Relaxed structures: amorphous Sn44Si29Zn27 oxide

A learned potential made each cell by melting and quenching, and DFT then relaxed it at 0 K.

A cell of the glass, with its volume free (O64Si11Sn16Zn10), relaxed in r2SCAN+rVV10:
101
Lattice="10.7821 0 0 0 10.7821 0 0 0 10.7821" pbc="T T T"
O 8.958 5.111 0.11
O 2.885 10.627 0.202
Si 1.496 0.709 0.358
O 4.579 1.829 0.39
O 10.058 8.102 0.369
Si 4.598 3.438 0.547
Si 9.878 3.83 0.543
O 0.239 10.537 0.583
O 3.207 4.233 0.91
O 0.628 4.44 0.881
Sn 9.131 9.862 0.901
Zn 3.197 8.81 0.999
O 2.046 6.605 1.194
Si 5.99 9.285 1.233
Zn 6.701 1.392 1.312
O 7.49 8.761 1.258
O 1.697 1.669 1.675
O 5.653 3.817 1.764
O 4.889 8.208 1.803
O 8.496 0.627 1.945
Sn 0.551 7.934 1.873
O 9.448 3.292 2.005
O 5.743 10.661 2.074
O 2.03 9.087 2.521
Sn 1.675 5.059 2.584
O 10.775 6.228 2.85
O 9.95 9.041 2.882
Si 1.37 1.8 3.221
O 6.795 2.01 3.288
Si 5.955 3.424 3.339
Sn 8.907 1.968 3.356
O 10.761 1.021 3.625
O 1.172 3.384 3.598
O 8.037 6.718 3.677
Zn 4.949 7.899 3.734
Zn 6.289 -0.001 3.933
O 7.132 4.335 3.936
O 2.576 1.177 4.147
O 4.578 3.284 4.12
O 2.628 5.936 4.083
Zn 2.491 9.945 4.219
O 5.42 6.226 4.401
Si 6.945 5.865 4.491
O 8.331 0.297 4.616
Sn 9.792 6.8 4.554
Sn 10.068 9.953 4.642
O 6.023 9.092 4.82
O 0.817 7.733 4.88
O 3.362 8.398 5.024
Si 2.302 7.139 5.118
O 9.339 2.599 5.326
O 4.955 0.594 5.431
Sn 3.776 2.17 5.53
O 10.102 5.171 5.619
O 9.187 8.418 5.559
O 1.064 10.334 5.598
Zn 0.522 3.593 5.675
O 2.425 3.658 5.926
O 7.52 5.744 6.071
O 6.99 2.759 6.427
Sn 8.16 1.07 6.513
Sn 5.303 9.661 6.594
Sn 8.741 4.099 6.736
O 2.381 6.577 6.702
O 9.76 10.557 6.906
O 7.15 10.249 7.161
Si 0.619 10.642 7.165
O 5.194 4.98 7.306
Zn 8.584 8.907 7.383
O 4.101 2.631 7.528
Sn 3.206 4.656 7.479
O 0.905 1.39 7.575
O 10.519 3.541 7.566
O 5.418 7.928 7.631
Sn 6.694 6.384 7.884
O 3.982 10.41 7.935
Sn 5.936 3.217 8.13
O 1.027 9.369 8.072
O 8.591 1.854 8.288
O 8.513 7.259 8.269
O 7.586 4.49 8.404
Sn 1.997 7.688 8.458
Si 0.6 2.616 8.791
O 1.827 3.836 8.84
O 6.17 1.316 8.967
O 3.282 5.96 9.032
O 0.652 6.49 9.324
Si 7.785 1.32 9.587
Sn 4.384 0.368 9.726
Zn 4.954 7.774 9.659
O 1.539 1.634 9.841
O 6.331 6.508 9.862
Zn 9.49 6.745 9.86
O 3.151 8.335 9.886
O 10.257 2.925 10.027
O 5.292 3.991 9.962
O 8.304 10.648 10.011
Sn 1.939 5.247 10.348
Zn 7.097 4.829 10.542
O 5.501 9.634 10.464
O 7.604 2.446 10.745

A cell of the glass, with its volume free (O62Si10Sn16Zn10), relaxed in r2SCAN+rVV10:
98
Lattice="10.9616 0 0 0 10.9616 0 0 0 10.9616" pbc="T T T"
O 0.06 2.112 0.046
O 4.429 5.058 0.007
O 0 7.644 0.08
O 6.39 2.257 0.215
O 6.681 10.629 0.37
O 8.559 7.22 0.767
O 9.291 3.595 0.928
O 2.112 8.718 1.114
Zn 8.31 9.269 1.108
O 2.743 0.36 1.182
O 4.582 9.421 1.216
Sn 9.597 1.481 1.453
Sn 8.148 5.342 1.471
O 2.409 5.683 1.603
Si 5.787 10.352 1.711
Si 3.086 9.88 1.758
O 9.7 10.467 1.779
O 6.389 6.21 1.931
Sn 4.445 5.501 1.958
Zn 1.195 7.175 1.992
O 5.265 0.673 2.508
O 7.94 1.27 2.514
O 6.896 9.442 2.514
Sn 6.273 2.363 2.622
O 4.65 3.646 2.683
O 9.735 5.656 2.736
O 7.53 3.995 2.86
O 10.756 2.233 3.019
O 4.344 7.014 3.201
Zn 6.261 7.75 3.166
O 3.211 9.544 3.33
Zn 8.613 10.387 3.529
O 0.48 7.966 3.61
O 0.995 10.924 3.738
Zn 10.368 4.015 3.783
Si 0.105 1.146 4.252
Sn 9.814 6.974 4.321
O 8.547 8.606 4.349
O 6.21 2.632 4.648
Sn 1.778 9.325 4.633
Zn 4.364 3.486 4.731
O 9.589 0.558 4.783
Sn 7.413 4.244 4.91
O 3.149 5.044 4.874
O 0.105 5.438 4.946
O 8.02 6.158 4.939
O 5.852 8.072 5.106
Sn 4.339 6.749 5.161
O 9.159 3.449 5.367
O 2.577 7.634 5.515
O 0.501 2.013 5.585
O 5.7 5.081 5.65
O 2.813 10.651 5.962
Sn 1.676 5.612 6.088
O 3.732 2.334 6.152
Sn 7.579 8.103 6.156
O 0.521 9.373 6.258
Sn 9.583 1.779 6.416
O 9.583 7.539 6.459
O 5.363 0.252 6.637
Si 3.827 0.744 6.609
O 7.73 1.6 7.001
O 7.675 9.929 7.087
O 4.066 6.358 7.202
Si 10.902 8.149 7.163
Si 6.811 0.314 7.37
O 0.976 6.933 7.422
O 1.796 4.319 7.577
Sn 5.861 5.535 7.628
Zn 1.473 10.709 7.572
O 7.661 4.647 7.805
O 6.742 7.279 7.764
O 10.538 0.709 7.864
Zn 2.983 7.658 7.98
O 3.123 1.041 8.127
Sn 3.186 3.062 8.071
O 4.996 3.902 8.464
O 10.664 8.79 8.629
O 2.49 9.347 8.607
O 6.446 0.609 8.948
Si 8.493 4.957 9.148
O 9.609 3.754 9.265
O 9.255 6.401 9.28
Sn 9.881 10.588 9.397
O 2.47 6.899 9.78
O 2.59 3.114 10.013
Sn 1.481 8.698 10.188
O 8.782 9.068 10.152
Zn 5.732 3.82 10.297
O 0.695 10.618 10.255
Si 6.997 0.951 10.412
O 8.662 0.995 10.379
O 7.451 4.91 10.437
Si 9.47 7.553 10.403
Sn 2.384 5.104 10.614
Si 10.422 3.603 10.681
Zn 1.865 1.314 10.845
O 0.443 4.833 10.836

A cell of the glass, with its volume free (O64Si11Sn16Zn10), relaxed in r2SCAN+rVV10:
101
Lattice="10.8954 0 0 0 10.8954 0 0 0 10.8954" pbc="T T T"
O 9.575 0.592 0.017
O 5.38 1.706 0.003
O 1.112 8.591 0.035
Sn 3.43 1.658 0.085
Sn 1.154 4.047 0.216
O 1.397 5.978 0.224
Si 5.967 9.051 0.204
O 6.945 10.332 0.198
O 9.899 4.21 0.32
Zn 10.713 9.966 0.615
O 3.546 3.755 0.665
Si 5.017 4.43 0.931
O 5.02 5.977 1.344
O 3.107 0.273 1.394
O 3.09 7.666 1.404
Zn 8.291 0.304 1.508
O 7.993 5.82 1.504
Sn 8.399 7.772 1.696
O 5.431 8.646 1.714
Sn 1.198 7.703 1.854
O 5.819 3.572 2.029
O 10.272 6.935 2
Si 4.491 7.332 2.041
O 9.178 9.559 1.955
O 0.565 4.009 2.168
Sn 9.6 4.919 2.279
O 1.087 9.704 2.39
O 7.08 1.223 2.601
Si 2.33 10.729 2.742
Si 6.818 2.784 2.961
O 8.277 3.54 3.236
O 1.821 1.206 3.512
Zn 1.71 3.32 3.5
O 1.512 6.555 3.587
O 7.794 7.859 3.629
O 4.51 7.115 3.655
O 3.345 9.955 3.736
O 3.3 4.305 3.889
O 9.939 5.373 4.239
Zn 6.062 8.077 4.33
Zn 7.093 0.334 4.363
O 6.214 2.75 4.487
Si 0.291 6.273 4.705
Sn 3.179 6.08 4.869
O 5.798 10.005 4.987
O 8.522 1.492 5.115
O 0.731 3.036 5.147
Zn 4.42 3.257 5.11
Zn 8.95 8.202 5.136
O 10.672 0.026 5.22
O 10.825 7.763 5.252
Sn 8.047 3.482 5.402
Sn 1.34 1.171 5.545
O 7.231 5.244 5.515
Sn 3.959 10.41 5.562
O 8.272 9.964 5.718
O 3.571 1.551 5.814
O 1.164 5.531 5.873
Si 9.311 0.298 5.985
O 2.9 7.725 5.983
O 4.461 5.078 6.066
O 6.154 7.57 6.208
O 2.109 10.304 6.278
Si 7.062 6.322 6.706
Sn 1.243 8.536 6.805
O 9.509 3.448 6.912
O 8.594 6.942 6.891
Zn 6.595 9.369 6.9
O 7.15 2.762 7.114
Sn 0.699 3.844 7.052
O 1.193 1.884 7.439
O 9.366 0.927 7.515
O 10.43 9.313 7.471
O 4.761 10.055 7.451
Zn 3.069 2.1 7.885
Si 8.521 2.313 7.894
O 2.489 4.17 7.893
Sn 4.272 5.1 8.028
O 6.343 5.739 8.09
O 0.65 7.084 8.266
O 4.704 3.141 8.372
O 7.743 9.113 8.38
Sn 9.526 7.82 8.484
O 2.606 8.938 8.578
Si 3.881 9.929 8.834
O 7.497 1.221 8.929
O 0.085 4.309 9.001
O 3.418 0.558 9.214
O 8.462 3.37 9.246
O 3.79 6.422 9.379
Sn 6.258 2.677 9.452
O 8.89 6.022 9.457
Si 9.528 4.557 9.672
Sn 2.045 7.305 9.73
Sn 8.429 10.447 9.65
Zn 6.941 6.106 10.005
O 4.775 9.252 10.023
O 9.475 8.766 10.253
O 1.594 2.251 10.545
O 5.992 4.437 10.47
O 6.974 7.782 10.882

A cell of the glass, with its volume free (O66Si11Sn17Zn10), relaxed in r2SCAN+rVV10:
104
Lattice="10.8402 0 0 0 10.8402 0 0 0 10.8402" pbc="T T T"
Si 8.813 4.163 0.324
O 6.835 0.285 0.394
Zn 8.965 7.276 0.41
O 2.252 10.596 0.392
O 0.303 1.431 0.521
Sn 1.068 3.333 0.64
Si 0.78 6.88 0.581
O 1.312 5.359 0.7
Zn 9.066 1.115 0.797
O 2.147 7.804 0.858
O 3.753 5.644 1.168
O 4.451 9.724 1.188
O 2.903 2.804 1.409
O 8.523 2.829 1.377
Zn 7.463 9.644 1.426
Sn 3.679 0.928 1.51
Si 6.28 6.778 1.505
O 9.203 5.104 1.689
O 6.384 5.203 1.842
O 10.551 7.377 1.761
O 7.574 7.731 1.75
O 9.246 10.338 1.835
Sn 4.693 4.051 1.897
O 5.344 2.175 2.18
O 5.162 7.493 2.486
O 0.295 3.316 2.557
Sn 3.154 6.841 2.607
O 6.609 10.526 3.077
Sn 9.125 3.789 3.166
Sn 4.916 9.423 3.223
O 3.601 0.143 3.343
O 1.422 6.496 3.426
Si 0.017 7.273 3.405
Sn 6.739 1.649 3.587
O 3.983 5.2 3.654
O 3.158 8.49 3.737
Sn 9.775 10.568 3.686
O 0.71 0.624 3.779
Zn 1.903 9.933 3.822
O 8.844 1.595 3.852
O 0.082 8.852 3.873
O 3.108 2.504 3.98
O 7.256 3.595 3.953
Sn 1.168 2.635 4.239
O 9.966 6.33 4.391
O 10.227 3.663 4.964
O 5.644 8.796 5.001
O 1.825 4.512 5.17
Si 3.418 4.876 5.174
O 5.746 1.555 5.25
O 8.833 10.417 5.416
Sn 3.805 1.72 5.708
Zn 9.237 2.158 5.842
O 4.396 3.786 5.827
Zn 5.404 6.945 5.756
Zn 6.353 3.827 5.935
O 6.895 5.762 5.855
Sn 0.172 5.496 5.979
O 3.607 6.28 6.004
O 1.568 1.824 6.051
O 8.258 7.938 6.231
O 4.041 10.606 6.235
Si 5.249 9.575 6.422
Si 8.273 9.501 6.6
O 1.039 7.162 6.722
O 7.664 2.73 6.767
Si 7.927 6.491 6.878
O 6.744 9.944 7.054
O 9.299 5.681 7.213
O 4.717 8.258 7.248
O 10.036 2.128 7.645
Sn 2.775 7.559 7.563
O 3.391 2.164 7.672
O 0.768 4.515 7.698
Sn 1.244 2.552 7.915
O 9.271 9.723 7.853
O 5.567 4.25 8.152
O 7.075 6.734 8.27
Sn 8.183 2.126 8.536
O 2.385 9.169 8.704
O 6.207 1.391 8.842
O 1.364 0.938 8.994
Zn 10.373 5.413 8.986
Sn 4.487 2.821 9.129
O 3.482 6.871 9.327
Zn 6.56 8.301 9.325
Si 9.331 9.927 9.447
O 5.252 9.707 9.528
Sn 6.477 5.212 9.624
O 8.879 0.649 9.704
O 2.34 3.497 9.709
O 7.735 3.448 9.945
Si 5.785 0.341 10.055
O 10.757 7.002 10.069
O 8.309 8.865 10.137
Zn 3.002 5.304 10.236
O 10.775 9.869 10.175
Si 0.954 0.291 10.375
O 10.255 3.846 10.352
O 8.339 5.633 10.362
Sn 3.381 8.935 10.386
O 4.404 1.194 10.454
O 5.069 4.003 10.654
O 5.93 6.914 10.714

A cell of the glass, with its volume free (O64Si11Sn16Zn10), relaxed in r2SCAN+rVV10:
101
Lattice="10.7774 0 0 0 10.7774 0 0 0 10.7774" pbc="T T T"
Zn 6.285 4.906 0.139
O 9.623 0.461 0.223
O 3.035 3.889 0.194
Sn 2.468 10.643 0.288
O 4.836 6.127 0.485
O 1.303 1.524 0.635
Sn 5.084 8.156 0.585
O 8.097 4.954 0.778
O 10.435 3.166 0.974
O 9.741 7.902 1.125
Si 10.382 1.492 1.327
Sn 3.53 5.135 1.62
O 5.834 1.501 1.703
O 6.672 8.091 1.706
O 1.615 9.507 1.777
O 8.708 1.942 2.012
O 1.85 5.923 2.117
O 3.639 0.071 2.191
Sn 8.931 3.977 2.302
Si 9.808 7.292 2.599
O 0.165 0.869 2.721
Si 4.578 1.307 2.695
O 9.99 5.662 2.749
O 3.922 8.194 2.707
O 3.753 2.729 2.837
Si 2.854 9.439 2.801
Si 7.245 8.708 3.075
O 7.725 10.244 3.081
O 4.679 5.371 3.217
Sn 7.246 1.391 3.279
O 7.096 3.623 3.277
O 0.339 7.734 3.479
O 8.497 7.714 3.451
O 9.876 3.249 4.044
Sn 1.145 5.872 3.964
O 5.308 0.908 4.077
O 1.824 3.988 4.201
Si 3.138 3.076 4.338
O 6.173 8.412 4.272
Sn 0.354 1.764 4.438
Sn 4.643 7.012 4.367
O 2.493 9.705 4.354
O 2.373 1.66 4.736
Zn 0.603 9.122 4.74
O 2.74 6.573 5.043
O 10.328 0.034 5.165
Sn 6.48 4.008 5.187
O 7.316 2.11 5.302
O 4.326 3.449 5.37
O 10.672 5.778 5.535
Zn 3.252 0.135 5.637
O 5.77 5.787 5.654
Zn 9.879 3.981 5.892
O 9.488 8.568 5.878
O 8.192 4.865 5.967
O 7.74 10.476 6.052
O 4.604 7.986 6.237
Zn 6.389 8.931 6.153
Sn 9.063 6.681 6.344
Si 9.306 10.127 6.269
O 0.282 2.541 6.371
O 1.185 8.398 6.442
Sn 6.439 1.08 6.829
O 4.532 0.705 6.853
Sn 2.844 7.257 7.005
O 7.405 7.512 7.069
O 1.794 0.586 7.254
O 6.045 3.241 7.323
Zn 4 3.848 7.36
Si 1.266 2.095 7.627
O 9.921 10.511 7.739
Sn 5.94 6.404 7.77
O 4.099 5.77 7.862
O 1.57 6.053 7.91
Sn 1.069 9.596 7.999
O 6.152 9.839 7.974
O 2.417 3.126 8.075
O 9.642 6.042 8.164
O 2.967 8.926 8.181
Zn 4.217 10.344 8.492
O 7.204 1.439 8.621
Si 6.977 3.273 8.776
O 8.631 3.301 8.894
O 6.889 5.059 8.9
Si 0.333 6.321 8.853
O 0.316 2.187 8.966
Zn 9.231 1.39 9.134
O 0.239 7.908 9.281
Si 6.805 9.221 9.346
O 6.052 7.728 9.462
O 8.394 9.119 9.466
Zn 9.012 4.93 9.848
O 3.776 0.824 9.915
O 0.902 10.205 9.868
O 0.295 5.163 10.03
O 6.057 3.088 10.132
Sn 1.259 3.346 10.384
Zn 5.627 1.221 10.527
Sn 10.022 9.252 10.555
O 6.099 10.006 10.587
O 3.445 8.894 10.745

A cell of the glass, with its volume free (O62Si10Sn16Zn10), relaxed in r2SCAN+rVV10:
98
Lattice="10.6941 0 0 0 10.6941 0 0 0 10.6941" pbc="T T T"
O 7.945 4.431 0.231
O 6.821 7.472 0.177
Si 3.88 4.806 0.291
O 3.873 8.128 0.348
O 9.225 8.721 0.715
O 7.802 1.216 0.961
O 3.45 3.395 1.068
Zn 6.705 5.786 1.096
O 3.114 0.287 1.232
O 10.052 2.549 1.271
O 4.756 5.62 1.417
Sn 0.379 8.6 1.507
O 6.149 9.777 1.649
Sn 5.957 1.12 1.668
Sn 9.567 4.447 1.664
O 1.937 7.406 2.122
Zn 3.925 7.456 2.135
O 0.151 10.443 2.11
O 8.477 6.079 2.159
Sn 9.319 0.964 2.346
O 5.957 2.987 2.489
Si 3.205 0.303 2.844
Zn 4.138 3.978 2.841
O 0.478 4.758 2.849
O 7.882 8.313 3.055
O 4.771 0.612 3.227
O 8.429 3.631 3.163
O 10.392 7.541 3.232
Si 6.68 9.361 3.197
O 7.544 0.206 3.377
O 2.389 1.621 3.403
Si 8.82 7.089 3.403
O 5.219 8.229 3.469
O 2.66 9.673 3.57
Si 6.932 3.5 3.711
Sn 1.48 6.326 3.735
O 3.387 5.556 3.847
O 10.02 1.731 4.063
O 6.211 4.851 4.231
Zn 0.004 3.579 4.29
O 4.054 3.16 4.718
Si 2.843 2.124 4.877
O 8.623 6.465 4.874
O 6.977 2.488 5.012
O 6.593 9.321 4.984
Si 5.299 8.272 5.143
Zn 6.982 0.547 5.331
O 2.164 7.507 5.321
O 0.743 5.371 5.412
O 0.355 10.083 5.443
O 1.451 2.69 5.535
Sn 4.688 4.988 5.545
Sn 2.216 9.493 5.534
O 3.233 0.839 5.802
Sn 10.541 1.202 5.88
O 5.341 6.858 5.874
O 9.539 3.646 5.962
O 4.262 9.226 5.965
Sn 9.651 5.7 6.356
O 8.598 1.15 6.628
Sn 7.744 3.234 6.772
O 3.185 4.738 6.826
O 5.796 3.817 7.047
Sn 1.922 6.296 7.004
O 0.053 7.151 7.19
O 6.172 0.503 7.282
Sn 4.197 0.038 7.463
Zn 1.993 3.171 7.545
O 2.336 9.799 7.607
O 0.661 1.621 7.666
O 8.295 5.028 7.681
O 0.984 4.857 8.258
O 3.038 7.181 8.302
O 10.043 10.081 8.278
Sn 8.033 0.347 8.429
O 3.633 1.947 8.387
O 7.344 2.409 8.714
Zn 10.46 8.246 8.715
Sn 5.375 2.902 8.83
Si 0.211 0.664 8.922
O 8.816 7.359 9.2
O 4.391 9.946 9.276
O 9.526 1.358 9.492
Zn 8.749 5.476 9.498
Sn 2.787 8.702 9.49
O 7.393 9.599 9.602
O 4.864 4.543 9.73
O 1.483 0.376 9.871
O 1.588 3.049 9.859
Si 1.207 4.636 9.875
Si 8.121 8.274 10.344
O 0.972 8.352 10.252
O 5.091 1.679 10.549
Zn 8.514 2.609 10.526
O 2.459 5.456 10.525
Sn 2.918 1.693 10.555
O 10.503 5.08 10.587
Zn 5.519 8.99 10.643
